Relaxed surfaces of PdHO4Al2 (P63/mmc)

Miller indices refer to the conventional cell with roughly a = 2.9 Å, c = 20.7 Å. A slab's termination, or an adsorbate's site, needn't be the most stable one. Unless it was free, the lattice is the bulk crystal's, which may come from another functional.

A (0001) slab (8 Al, 4 H, 16 O and 4 Pd atoms), relaxed in r2SCAN:
32
Lattice="2.8387 0 0 0 4.9167 0 0 0 34.8968" pbc="T T F"
H 1.419 0.968 7.317
O 1.419 0.831 8.266
O 0 3.232 8.333
Al 1.419 4.024 9.202
Al 0 1.69 9.331
O 0 0.02 10.169
O 1.419 2.43 10.269
Pd 0 0.001 12.216
Pd 1.419 2.442 12.282
O 0 0.003 14.251
O 1.419 2.438 14.305
Al 1.419 0.784 15.212
Al 0 3.297 15.252
O 0 1.622 16.214
O 1.419 4.1 16.184
H 0 1.622 17.26
H 1.419 4.08 17.637
O 0 1.641 18.713
O 1.419 4.081 18.683
Al 1.419 0.839 19.645
Al 0 3.242 19.685
O 1.419 2.461 20.645
O 0 4.896 20.591
Pd 0 4.901 22.615
Pd 1.419 2.46 22.681
O 0 4.888 24.628
O 1.419 2.478 24.727
Al 1.419 4.149 25.566
Al 0 1.566 25.695
O 1.419 0.774 26.563
O 0 3.29 26.631
H 0 3.426 27.58

A (10-10) slab (20 Al, 10 H, 40 O and 10 Pd atoms), relaxed in r2SCAN:
80
Lattice="2.8387 0 0 0 20.6168 0 0 0 27.3912" pbc="T T F"
H 1.419 5.154 7.022
O 1.419 3.939 7.152
O 1.419 6.369 7.152
Al 0 3.195 7.967
Al 0 7.113 7.967
O 1.419 2.06 8.705
O 1.419 8.248 8.705
Pd 1.419 0.007 8.832
Pd 1.419 10.301 8.832
O 1.419 12.332 8.803
O 1.419 18.593 8.803
Al 0 13.075 9.624
Al 0 17.85 9.624
O 0 3.963 9.661
H 0 5.154 9.694
O 0 6.346 9.661
O 1.419 14.241 10.319
H 1.419 15.463 10.328
O 1.419 16.685 10.319
Al 1.419 2.956 10.404
Al 1.419 7.352 10.404
O 0 2.023 11.236
O 0 8.285 11.236
Pd 0 0.012 11.271
Pd 0 10.296 11.271
O 0 12.323 11.295
O 0 18.602 11.295
O 1.419 3.947 12.065
H 1.419 5.154 12.055
O 1.419 6.361 12.065
Al 1.419 13.309 12.055
Al 1.419 17.616 12.055
Al 0 2.985 12.874
Al 0 7.323 12.874
O 0 14.267 12.856
H 0 15.463 12.862
O 0 16.659 12.856
Pd 1.419 0 13.696
O 1.419 2.035 13.695
O 1.419 8.273 13.695
Pd 1.419 10.308 13.696
O 1.419 12.344 13.697
O 1.419 18.581 13.697
O 0 3.958 14.535
H 0 5.154 14.529
O 0 6.35 14.535
Al 0 13.294 14.517
Al 0 17.632 14.517
Al 1.419 3 15.337
Al 1.419 7.308 15.337
O 1.419 14.256 15.326
H 1.419 15.463 15.336
O 1.419 16.67 15.326
O 0 2.014 16.096
O 0 8.294 16.096
Pd 0 10.321 16.12
Pd 0 20.604 16.12
O 0 12.332 16.156
O 0 18.594 16.156
Al 1.419 13.265 16.987
Al 1.419 17.66 16.987
O 1.419 3.932 17.072
H 1.419 5.154 17.064
O 1.419 6.376 17.072
O 0 14.271 17.73
H 0 15.463 17.697
O 0 16.654 17.73
Al 0 2.767 17.768
Al 0 7.541 17.768
O 1.419 2.024 18.588
O 1.419 8.285 18.588
Pd 1.419 10.316 18.559
Pd 1.419 20.61 18.559
O 1.419 12.368 18.686
O 1.419 18.557 18.686
Al 0 13.503 19.424
Al 0 17.422 19.424
O 1.419 14.247 20.239
O 1.419 16.678 20.239
H 1.419 15.463 20.369

A (10-11) slab (20 Al, 10 H, 40 O and 10 Pd atoms, net moment 0.3 μB), relaxed in r2SCAN with the first 40 atoms held:
80
Lattice="2.8387 0 0 1.4193 20.7629 0 0 0 28.5195" pbc="T T F"
O 1.419 13.673 11.615
O 2.839 7.64 11.721
H 1.419 14.869 11.758
O 1.419 16.064 11.9
O 1.419 3.243 12.022
Pd 2.839 9.654 11.961
H 1.419 4.439 12.165
O 2.839 11.668 12.201
O 1.419 5.634 12.307
Al 2.839 2.184 12.721
O 2.839 17.876 12.942
Al 1.419 12.517 13.128
Al 2.839 6.499 13.236
Pd 2.839 19.89 13.182
O 1.419 1.141 13.422
Al 1.419 16.832 13.642
O 2.839 13.382 14.056
O 1.419 7.349 14.162
H 2.839 14.578 14.199
O 2.839 15.773 14.341
Pd 1.419 9.363 14.402
O 2.839 2.952 14.463
H 2.839 4.148 14.606
O 1.419 11.377 14.642
O 2.839 5.343 14.748
Al 1.419 1.893 15.162
O 1.419 17.585 15.383
Al 2.839 12.226 15.569
Pd 1.419 19.599 15.623
Al 1.419 6.208 15.677
O 2.839 0.85 15.863
Al 2.839 16.541 16.083
O 1.419 13.091 16.497
O 2.839 7.058 16.603
H 1.419 14.287 16.64
Pd 2.839 9.072 16.843
O 1.419 15.482 16.782
O 1.419 2.661 16.904
H 1.419 3.857 17.047
O 2.839 11.085 17.083
O 1.419 3.826 7.127
H 1.419 5.404 7.108
O 1.419 6.392 7.398
Al 2.839 3.033 7.814
O 2.839 18.473 8.001
Pd 2.839 20.535 8.322
Al 2.839 7.002 8.381
O 1.419 1.789 8.492
Al 1.419 17.784 8.749
O 1.419 8.002 9.191
H 2.839 15.449 9.15
O 2.839 16.397 9.31
Pd 1.419 10.039 9.527
O 2.839 3.559 9.641
O 1.419 12.102 9.724
H 2.839 4.614 9.785
O 2.839 5.975 9.885
Al 1.419 2.451 10.261
O 1.419 18.14 10.517
Al 2.839 12.625 10.688
Al 1.419 6.819 10.785
Pd 1.419 20.202 10.761
O 2.839 1.435 10.976
Al 2.839 17.141 11.251
O 1.419 5.044 17.255
Al 2.839 1.457 17.566
O 2.839 17.314 17.89
Pd 2.839 19.392 18.044
Al 2.839 6.075 18.14
Al 1.419 11.943 18.09
O 1.419 0.65 18.323
Al 1.419 16.176 18.484
O 2.839 12.779 18.973
O 1.419 6.682 19.057
Pd 1.419 8.725 19.205
H 2.839 14.333 19.318
O 2.839 15.353 19.279
O 1.419 10.681 19.513
Al 2.839 11.745 20.525
O 1.419 12.07 21.462

A (10-12) slab (20 Al, 10 H, 40 O and 10 Pd atoms, net moment 0.2 μB), relaxed in r2SCAN:
80
Lattice="2.8387 0 0 0 21.195 0 0 0 28.8663" pbc="T T F"
O 1.419 6.292 7.04
Al 0 6.561 7.968
O 0 2.914 8.887
H 0 3.931 8.953
O 1.419 7.556 9.113
O 0 18.015 9.097
O 0 5.421 9.466
Al 1.419 2.021 9.594
Pd 0 20.001 9.631
Pd 1.419 9.429 9.713
Al 1.419 17.238 9.773
H 0 14.899 9.949
O 0 0.801 10.011
O 1.419 11.462 10.128
O 0 15.834 10.17
Al 1.419 6.191 10.38
Al 0 11.844 11.122
O 1.419 2.437 11.365
O 0 6.893 11.517
O 1.419 17.465 11.561
H 1.419 3.864 11.675
Al 0 1.338 11.88
O 1.419 4.865 11.896
Pd 0 8.82 12.054
O 1.419 12.855 12.093
Pd 1.419 19.467 12.053
Al 0 16.366 12.207
H 1.419 13.846 12.376
O 1.419 0.235 12.516
O 0 10.79 12.594
O 1.419 15.276 12.709
Al 0 5.642 12.895
Al 1.419 11.563 13.612
O 0 1.924 13.747
O 1.419 6.368 13.903
H 0 2.98 13.979
O 0 16.945 13.978
Al 1.419 0.793 14.322
O 0 4.31 14.296
Pd 1.419 8.316 14.433
Pd 0 18.914 14.433
Al 1.419 15.84 14.544
O 0 12.323 14.571
H 0 13.653 14.888
O 0 20.883 14.889
O 1.419 10.265 14.963
O 0 14.709 15.119
Al 1.419 5.069 15.254
Al 0 10.991 15.972
O 1.419 1.357 16.157
O 0 5.842 16.273
O 1.419 16.397 16.35
H 1.419 2.787 16.491
Al 0 0.267 16.66
O 1.419 3.777 16.774
Pd 0 7.813 16.812
Pd 1.419 18.361 16.814
O 1.419 11.767 16.971
Al 0 15.295 16.986
H 1.419 12.769 17.191
O 0 9.74 17.349
O 1.419 20.363 17.305
O 1.419 14.195 17.501
Al 0 4.789 17.744
Al 1.419 10.442 18.486
O 0 0.799 18.697
O 1.419 5.171 18.738
H 0 1.734 18.918
O 0 15.832 18.855
Al 1.419 20.59 19.094
Pd 1.419 7.204 19.153
Pd 0 17.827 19.236
Al 1.419 14.611 19.272
O 0 11.212 19.4
O 1.419 9.077 19.753
O 0 19.812 19.769
H 0 12.702 19.913
O 0 13.718 19.979
Al 0 10.071 20.898
O 1.419 10.341 21.826
